Relaxed structures from a DFT study of SiCH3 adsorbed on Si-terminated PtSi(011) (axes b < a < c)

They can include metastable forms and reference structures, such as a clean host or a free molecule. Learned potentials proposed many of the starting structures, and made any amorphous part.

A slab (CH3Pt48Si49), relaxed in rev-vdW-DF2 with the first 48 atoms held:
101
Lattice="13.2958 0 0 -5.9615 11.8844 0 0 0 25" pbc="T T F"
Si 6.135 1.099 6
Si 12.101 1.52 6
Si 1.321 4.07 6
Si 7.286 4.491 6
Si -3.494 7.041 6
Si 2.472 7.462 6
Si 4.988 10.012 6
Si -2.342 10.433 6
Pt 3.877 0.831 6.859
Pt 8.06 2.352 6.859
Pt -0.938 3.802 6.859
Pt 3.245 5.323 6.859
Pt 7.544 6.773 6.859
Pt -1.569 8.294 6.859
Pt 2.729 9.744 6.859
Pt 6.912 11.265 6.859
Pt 10.164 0.376 7.21
Pt 1.167 1.826 7.21
Pt 5.35 3.347 7.21
Pt 9.648 4.797 7.21
Pt 0.535 6.318 7.21
Pt 4.834 7.768 7.21
Pt -4.279 9.289 7.21
Pt 0.019 10.739 7.21
Si 7.906 0.108 8.069
Si 10.422 2.658 8.069
Si 3.091 3.079 8.069
Si 5.607 5.629 8.069
Si -1.723 6.051 8.069
Si 0.793 8.601 8.069
Si 6.758 9.022 8.069
Si -4.021 11.572 8.069
Si 4.608 0.151 9.099
Si 7.124 2.701 9.099
Si -0.206 3.122 9.099
Si 2.31 5.672 9.099
Si 8.275 6.093 9.099
Si -2.505 8.643 9.099
Si 3.461 9.065 9.099
Si 5.977 11.615 9.099
Pt 0.567 0.984 9.958
Pt 4.866 2.433 9.958
Pt 9.049 3.955 9.958
Pt 0.051 5.405 9.958
Pt 4.234 6.926 9.958
Pt 8.533 8.376 9.958
Pt -0.58 9.897 9.958
Pt 3.719 11.347 9.958
Pt 6.946 0.462 10.291
Pt 11.175 1.974 10.263
Pt 2.131 3.443 10.259
Pt 6.367 4.944 10.267
Pt -2.685 6.401 10.264
Pt 1.56 7.897 10.271
Pt 5.804 9.386 10.266
Pt -3.275 10.888 10.254
Si -0.702 7.61 11.041
Si 2.841 1.305 11.124
Si 8.944 1.643 11.128
Si -1.968 4.264 11.147
Si 4.137 4.6 11.106
Si 6.51 7.244 11.126
Si 1.702 10.21 11.127
Si 7.786 10.564 11.114
Si -0.429 1.262 12.299
Si 5.542 1.627 12.303
Si 8.055 4.184 12.295
Si 0.731 4.624 12.301
Si 3.288 7.178 12.254
Si 9.162 7.584 12.261
Si -1.605 10.156 12.271
Si 4.393 10.602 12.3
Pt 5.738 3.946 13.038
Pt 1.001 6.947 12.978
Pt -3.927 9.906 13.018
Pt 10.563 1.035 13.051
Pt 1.545 2.443 13.067
Pt 10.003 5.383 13.082
Pt -1.829 7.846 13.08
Pt 5.215 8.398 13.051
Pt 0.363 11.304 13.137
Pt 3.571 0.438 13.207
Pt 7.832 1.882 13.211
Pt 3.055 4.864 13.184
Pt 7.243 6.375 13.211
Pt 2.461 9.382 13.206
Pt 6.683 10.837 13.2
Pt -1.207 3.468 13.281
Si 0.107 9.031 14.134
Si 1.291 0.174 14.167
Si 3.834 2.724 14.176
Si 9.763 3.14 14.186
Si -1.058 5.79 14.196
Si 4.974 6.116 14.167
Si 7.483 8.678 14.159
Si 2.694 11.644 14.193
Si 0.474 7.092 15.408
H 2.052 5.623 16.609
H 2.656 7.309 16.559
C 1.765 6.681 16.711
H 1.366 6.853 17.721

A slab (CH3Pt48Si49), relaxed in rev-vdW-DF2 with the first 48 atoms held:
101
Lattice="13.2958 0 0 -5.9615 11.8844 0 0 0 25" pbc="T T F"
Si 6.135 1.099 6
Si 12.101 1.52 6
Si 1.321 4.07 6
Si 7.286 4.491 6
Si -3.494 7.041 6
Si 2.472 7.462 6
Si 4.988 10.012 6
Si -2.342 10.433 6
Pt 3.877 0.831 6.859
Pt 8.06 2.352 6.859
Pt -0.938 3.802 6.859
Pt 3.245 5.323 6.859
Pt 7.544 6.773 6.859
Pt -1.569 8.294 6.859
Pt 2.729 9.744 6.859
Pt 6.912 11.265 6.859
Pt 10.164 0.376 7.21
Pt 1.167 1.826 7.21
Pt 5.35 3.347 7.21
Pt 9.648 4.797 7.21
Pt 0.535 6.318 7.21
Pt 4.834 7.768 7.21
Pt -4.279 9.289 7.21
Pt 0.019 10.739 7.21
Si 7.906 0.108 8.069
Si 10.422 2.658 8.069
Si 3.091 3.079 8.069
Si 5.607 5.629 8.069
Si -1.723 6.051 8.069
Si 0.793 8.601 8.069
Si 6.758 9.022 8.069
Si -4.021 11.572 8.069
Si 4.608 0.151 9.099
Si 7.124 2.701 9.099
Si -0.206 3.122 9.099
Si 2.31 5.672 9.099
Si 8.275 6.093 9.099
Si -2.505 8.643 9.099
Si 3.461 9.065 9.099
Si 5.977 11.615 9.099
Pt 0.567 0.984 9.958
Pt 4.866 2.433 9.958
Pt 9.049 3.955 9.958
Pt 0.051 5.405 9.958
Pt 4.234 6.926 9.958
Pt 8.533 8.376 9.958
Pt -0.58 9.897 9.958
Pt 3.719 11.347 9.958
Pt 6.956 0.473 10.263
Pt 11.178 1.974 10.259
Pt 2.154 3.447 10.287
Pt 6.357 4.943 10.261
Pt -2.682 6.42 10.285
Pt 1.539 7.917 10.259
Pt 5.811 9.381 10.276
Pt -3.265 10.878 10.253
Si 2.866 1.291 11.125
Si 8.949 1.638 11.12
Si -1.989 4.274 11.116
Si 6.531 7.237 11.121
Si -0.718 7.626 11.114
Si 1.706 10.214 11.127
Si 7.809 10.542 11.128
Si 4.125 4.621 11.211
Si 0.757 4.575 12.202
Si -0.417 1.197 12.281
Si 5.554 1.647 12.281
Si 8.086 4.192 12.298
Si 3.305 7.164 12.261
Si 9.257 7.572 12.294
Si -1.557 10.125 12.313
Si 4.42 10.554 12.3
Pt 1.016 6.963 12.932
Pt 10.565 0.987 13.023
Pt 1.555 2.39 13.018
Pt 5.739 3.963 13.034
Pt -3.869 9.886 13.036
Pt 0.423 11.341 13.039
Pt 10.053 5.372 13.124
Pt 5.247 8.349 13.073
Pt 3.611 0.438 13.213
Pt 7.855 1.901 13.203
Pt -1.212 3.396 13.169
Pt 7.305 6.374 13.2
Pt 2.479 9.368 13.209
Pt 6.714 10.789 13.213
Pt -1.733 7.815 13.26
Pt 2.99 4.835 13.5
Si 1.319 0.166 14.152
Si 9.801 3.114 14.179
Si -0.921 5.651 14.169
Si 5.03 6.112 14.167
Si 7.546 8.662 14.204
Si 0.185 9.097 14.168
Si 2.702 11.649 14.185
Si 3.912 2.691 14.256
Si 1.322 5.71 15.008
H 2.646 7.166 16.501
C 1.725 6.576 16.627
H 0.9 7.243 16.917
H 1.885 5.836 17.425

A slab (CH3Pt48Si49), relaxed in rev-vdW-DF2 with the first 48 atoms held:
101
Lattice="13.2958 0 0 -5.9615 11.8844 0 0 0 25" pbc="T T F"
Si 6.135 1.099 6
Si 12.101 1.52 6
Si 1.321 4.07 6
Si 7.286 4.491 6
Si -3.494 7.041 6
Si 2.472 7.462 6
Si 4.988 10.012 6
Si -2.342 10.433 6
Pt 3.877 0.831 6.859
Pt 8.06 2.352 6.859
Pt -0.938 3.802 6.859
Pt 3.245 5.323 6.859
Pt 7.544 6.773 6.859
Pt -1.569 8.294 6.859
Pt 2.729 9.744 6.859
Pt 6.912 11.265 6.859
Pt 10.164 0.376 7.21
Pt 1.167 1.826 7.21
Pt 5.35 3.347 7.21
Pt 9.648 4.797 7.21
Pt 0.535 6.318 7.21
Pt 4.834 7.768 7.21
Pt -4.279 9.289 7.21
Pt 0.019 10.739 7.21
Si 7.906 0.108 8.069
Si 10.422 2.658 8.069
Si 3.091 3.079 8.069
Si 5.607 5.629 8.069
Si -1.723 6.051 8.069
Si 0.793 8.601 8.069
Si 6.758 9.022 8.069
Si -4.021 11.572 8.069
Si 4.608 0.151 9.099
Si 7.124 2.701 9.099
Si -0.206 3.122 9.099
Si 2.31 5.672 9.099
Si 8.275 6.093 9.099
Si -2.505 8.643 9.099
Si 3.461 9.065 9.099
Si 5.977 11.615 9.099
Pt 0.567 0.984 9.958
Pt 4.866 2.433 9.958
Pt 9.049 3.955 9.958
Pt 0.051 5.405 9.958
Pt 4.234 6.926 9.958
Pt 8.533 8.376 9.958
Pt -0.58 9.897 9.958
Pt 3.719 11.347 9.958
Pt 6.951 0.473 10.266
Pt 11.168 1.975 10.254
Pt 2.132 3.433 10.291
Pt 6.361 4.946 10.263
Pt -2.683 6.414 10.259
Pt 1.553 7.915 10.267
Pt 5.797 9.372 10.264
Pt -3.254 10.868 10.271
Si 7.78 10.582 11.041
Si 2.849 1.297 11.126
Si 8.933 1.65 11.114
Si -1.974 4.276 11.123
Si 4.13 4.614 11.128
Si 6.514 7.235 11.147
Si -0.677 7.572 11.106
Si 1.696 10.216 11.126
Si -0.458 1.242 12.271
Si 5.54 1.689 12.301
Si 8.053 4.233 12.299
Si 0.727 4.598 12.303
Si 3.24 7.155 12.295
Si 9.213 7.595 12.301
Si -1.527 10.149 12.254
Si 4.347 10.555 12.261
Pt 10.516 0.993 13.018
Pt 0.924 6.917 13.038
Pt -3.814 9.918 12.977
Pt 1.51 2.391 13.137
Pt 5.749 4.007 13.051
Pt 10.027 5.415 13.068
Pt 5.189 8.354 13.082
Pt 6.652 10.817 13.08
Pt 0.4 11.369 13.052
Pt 3.608 0.469 13.205
Pt 7.83 1.924 13.2
Pt -1.243 3.409 13.207
Pt 3.018 4.853 13.211
Pt -1.76 7.835 13.184
Pt 2.429 9.346 13.211
Pt 7.276 6.44 13.281
Si 1.254 0.118 14.133
Si 3.841 2.731 14.193
Si 9.773 3.145 14.167
Si -0.98 5.695 14.177
Si 4.949 6.111 14.185
Si 7.425 8.762 14.196
Si 0.159 9.087 14.166
Si 2.668 11.649 14.159
Si -4.34 10.065 15.41
H -2.152 10.301 16.539
H -2.727 8.607 16.58
C -3.032 9.659 16.698
H -3.418 9.813 17.715

A slab (CH3Pt48Si49), relaxed in rev-vdW-DF2 with the first 48 atoms held:
101
Lattice="13.2958 0 0 -5.9615 11.8844 0 0 0 25" pbc="T T F"
Si 6.135 1.099 6
Si 12.101 1.52 6
Si 1.321 4.07 6
Si 7.286 4.491 6
Si -3.494 7.041 6
Si 2.472 7.462 6
Si 4.988 10.012 6
Si -2.342 10.433 6
Pt 3.877 0.831 6.859
Pt 8.06 2.352 6.859
Pt -0.938 3.802 6.859
Pt 3.245 5.323 6.859
Pt 7.544 6.773 6.859
Pt -1.569 8.294 6.859
Pt 2.729 9.744 6.859
Pt 6.912 11.265 6.859
Pt 10.164 0.376 7.21
Pt 1.167 1.826 7.21
Pt 5.35 3.347 7.21
Pt 9.648 4.797 7.21
Pt 0.535 6.318 7.21
Pt 4.834 7.768 7.21
Pt -4.279 9.289 7.21
Pt 0.019 10.739 7.21
Si 7.906 0.108 8.069
Si 10.422 2.658 8.069
Si 3.091 3.079 8.069
Si 5.607 5.629 8.069
Si -1.723 6.051 8.069
Si 0.793 8.601 8.069
Si 6.758 9.022 8.069
Si -4.021 11.572 8.069
Si 4.608 0.151 9.099
Si 7.124 2.701 9.099
Si -0.206 3.122 9.099
Si 2.31 5.672 9.099
Si 8.275 6.093 9.099
Si -2.505 8.643 9.099
Si 3.461 9.065 9.099
Si 5.977 11.615 9.099
Pt 0.567 0.984 9.958
Pt 4.866 2.433 9.958
Pt 9.049 3.955 9.958
Pt 0.051 5.405 9.958
Pt 4.234 6.926 9.958
Pt 8.533 8.376 9.958
Pt -0.58 9.897 9.958
Pt 3.719 11.347 9.958
Pt 11.172 1.974 10.247
Pt 1.543 7.908 10.248
Pt 6.954 0.485 10.296
Pt 2.148 3.443 10.275
Pt 6.366 4.934 10.254
Pt -2.673 6.42 10.261
Pt 5.815 9.372 10.318
Pt -3.28 10.887 10.259
Si 2.867 1.293 11.125
Si 8.943 1.659 11.132
Si -1.959 4.273 11.121
Si 4.149 4.596 11.134
Si 6.546 7.23 11.123
Si -0.683 7.582 11.121
Si 1.674 10.211 11.118
Si 7.786 10.555 11.223
Si 4.426 10.558 12.127
Si -0.37 1.188 12.301
Si 5.612 1.614 12.31
Si 8.079 4.194 12.315
Si 0.761 4.592 12.296
Si 3.28 7.128 12.285
Si 9.218 7.598 12.286
Si -1.529 10.143 12.307
Pt 10.61 0.975 12.967
Pt 5.779 3.931 13.036
Pt 10.057 5.41 13.036
Pt 0.942 6.902 13.007
Pt -3.889 9.915 13.037
Pt 1.595 2.402 13.06
Pt 0.471 11.306 13.132
Pt 3.646 0.425 13.204
Pt -1.19 3.389 13.186
Pt 3.064 4.843 13.224
Pt 7.25 6.403 13.216
Pt -1.764 7.848 13.209
Pt 5.18 8.415 13.185
Pt 2.471 9.307 13.162
Pt 7.931 1.887 13.275
Pt 6.662 10.814 13.49
Si 9.848 3.156 14.146
Si 1.351 0.178 14.184
Si 3.881 2.709 14.209
Si -0.961 5.686 14.174
Si 4.989 6.09 14.181
Si 0.202 9.048 14.158
Si 2.829 11.593 14.168
Si 7.67 8.62 14.325
Si 4.69 10.195 14.905
C 4.795 9.687 16.714
H 5.639 8.998 16.865
H 3.86 9.19 17.013
H 4.941 10.578 17.342

A slab (CH3Pt48Si49), relaxed in rev-vdW-DF2 with the first 48 atoms held:
101
Lattice="13.2958 0 0 -5.9615 11.8844 0 0 0 25" pbc="T T F"
Si 6.135 1.099 6
Si 12.101 1.52 6
Si 1.321 4.07 6
Si 7.286 4.491 6
Si -3.494 7.041 6
Si 2.472 7.462 6
Si 4.988 10.012 6
Si -2.342 10.433 6
Pt 3.877 0.831 6.859
Pt 8.06 2.352 6.859
Pt -0.938 3.802 6.859
Pt 3.245 5.323 6.859
Pt 7.544 6.773 6.859
Pt -1.569 8.294 6.859
Pt 2.729 9.744 6.859
Pt 6.912 11.265 6.859
Pt 10.164 0.376 7.21
Pt 1.167 1.826 7.21
Pt 5.35 3.347 7.21
Pt 9.648 4.797 7.21
Pt 0.535 6.318 7.21
Pt 4.834 7.768 7.21
Pt -4.279 9.289 7.21
Pt 0.019 10.739 7.21
Si 7.906 0.108 8.069
Si 10.422 2.658 8.069
Si 3.091 3.079 8.069
Si 5.607 5.629 8.069
Si -1.723 6.051 8.069
Si 0.793 8.601 8.069
Si 6.758 9.022 8.069
Si -4.021 11.572 8.069
Si 4.608 0.151 9.099
Si 7.124 2.701 9.099
Si -0.206 3.122 9.099
Si 2.31 5.672 9.099
Si 8.275 6.093 9.099
Si -2.505 8.643 9.099
Si 3.461 9.065 9.099
Si 5.977 11.615 9.099
Pt 0.567 0.984 9.958
Pt 4.866 2.433 9.958
Pt 9.049 3.955 9.958
Pt 0.051 5.405 9.958
Pt 4.234 6.926 9.958
Pt 8.533 8.376 9.958
Pt -0.58 9.897 9.958
Pt 3.719 11.347 9.958
Pt 6.944 0.5 10.244
Pt 11.172 1.957 10.291
Pt 2.138 3.446 10.266
Pt 6.363 4.938 10.267
Pt -2.676 6.412 10.26
Pt 1.539 7.915 10.278
Pt 5.808 9.385 10.258
Pt -3.272 10.876 10.258
Si 2.834 1.299 11.114
Si 8.943 1.644 11.131
Si -1.974 4.269 11.131
Si 4.133 4.603 11.121
Si 6.523 7.24 11.113
Si 1.721 10.233 11.054
Si 7.793 10.552 11.126
Si -0.703 7.58 11.154
Si -0.479 1.214 12.302
Si 5.522 1.657 12.27
Si 8.066 4.204 12.287
Si 0.685 4.592 12.294
Si 3.238 7.102 12.255
Si 9.223 7.599 12.302
Si -1.608 10.139 12.289
Si 4.366 10.531 12.289
Pt 0.398 11.343 12.924
Pt 1.52 2.418 13.036
Pt 5.728 3.948 13.048
Pt 10.037 5.428 13.049
Pt 5.225 8.337 13.013
Pt 0.869 6.875 13.066
Pt 2.442 9.229 13.094
Pt -3.916 9.9 13.061
Pt 3.564 0.434 13.19
Pt 10.484 0.91 13.15
Pt 7.843 1.938 13.212
Pt -1.28 3.362 13.215
Pt 3.009 4.851 13.198
Pt 7.256 6.362 13.194
Pt 6.672 10.809 13.205
Pt -1.765 7.888 13.298
Si 1.278 0.177 14.162
Si 3.809 2.712 14.167
Si 9.757 3.169 14.201
Si -1.006 5.666 14.168
Si 4.967 6.094 14.155
Si 7.47 8.652 14.164
Si 0.194 9.175 14.17
Si 2.539 11.627 14.167
Si 1.997 9.793 15.531
H 4.054 9 16.636
H 2.741 7.795 16.782
C 2.98 8.867 16.841
H 2.756 9.235 17.852
